Relaxed crystal structures

SrMn2Sb2 (I4/mmm), relaxed in r2SCAN+rVV10:
{"group": "I4/mmm", "cell": {"a": 4.307, "c": 14.014}, "sites": [["Sr", "2a", 0, 0, 0], ["Mn", "4d", 0, 0.5, 0.25], ["Sb", "4e", 0, 0, 0.3693]]}

CaMn2Sb2 (I4/mmm), relaxed in r2SCAN+rVV10:
{"group": "I4/mmm", "cell": {"a": 4.214, "c": 13.832}, "sites": [["Ca", "2a", 0, 0, 0], ["Mn", "4d", 0, 0.5, 0.25], ["Sb", "4e", 0, 0, 0.3741]]}

BaFe2Sb2 (I4/mmm), relaxed in r2SCAN+rVV10:
{"group": "I4/mmm", "cell": {"a": 4.258, "c": 14.036}, "sites": [["Ba", "2a", 0, 0, 0], ["Fe", "4d", 0, 0.5, 0.25], ["Sb", "4e", 0, 0, 0.3596]]}

Ba2MnSb2 (Ibam), relaxed in r2SCAN+rVV10:
{"group": "Ibam", "cell": {"a": 7.312, "b": 14.268, "c": 6.912}, "sites": [["Ba", "8j", 0.194, 0.3598, 0], ["Mn", "4a", 0, 0, 0.25], ["Sb", "8j", 0.2067, 0.11, 0]]}

Ba2VSb2 (Ibam), relaxed in r2SCAN+rVV10:
{"group": "Ibam", "cell": {"a": 7.329, "b": 14.256, "c": 6.897}, "sites": [["Ba", "8j", 0.1946, 0.3588, 0], ["V", "4a", 0, 0, 0.25], ["Sb", "8j", 0.2074, 0.1076, 0]]}

Ba2CoSb2 (Ibam), relaxed in r2SCAN+rVV10:
{"group": "Ibam", "cell": {"a": 7.167, "b": 14.185, "c": 6.791}, "sites": [["Ba", "8j", 0.2002, 0.3613, 0], ["Co", "4a", 0, 0, 0.25], ["Sb", "8j", 0.1975, 0.1054, 0]]}

BaTc2Sb2 (I4/mmm), relaxed in r2SCAN+rVV10:
{"group": "I4/mmm", "cell": {"a": 4.209, "c": 14.32}, "sites": [["Ba", "2a", 0, 0, 0], ["Tc", "4d", 0, 0.5, 0.25], ["Sb", "4e", 0, 0, 0.3631]]}

YbMn2Sb2 (P-3m1), relaxed in r2SCAN+rVV10:
{"group": "P-3m1", "cell": {"a": 4.474, "c": 7.238}, "sites": [["Yb", "1a", 0, 0, 0], ["Mn", "2d", "1/3", "2/3", 0.6221], ["Sb", "2d", "1/3", "2/3", 0.2478]]}

MnGa2Sb2 (Ibam), relaxed in r2SCAN+rVV10:
{"group": "Ibam", "cell": {"a": 6.015, "b": 11.862, "c": 5.832}, "sites": [["Mn", "4a", 0, 0, 0.25], ["Ga", "8j", 0.2303, 0.3693, 0], ["Sb", "8j", 0.2213, 0.6378, 0]]}
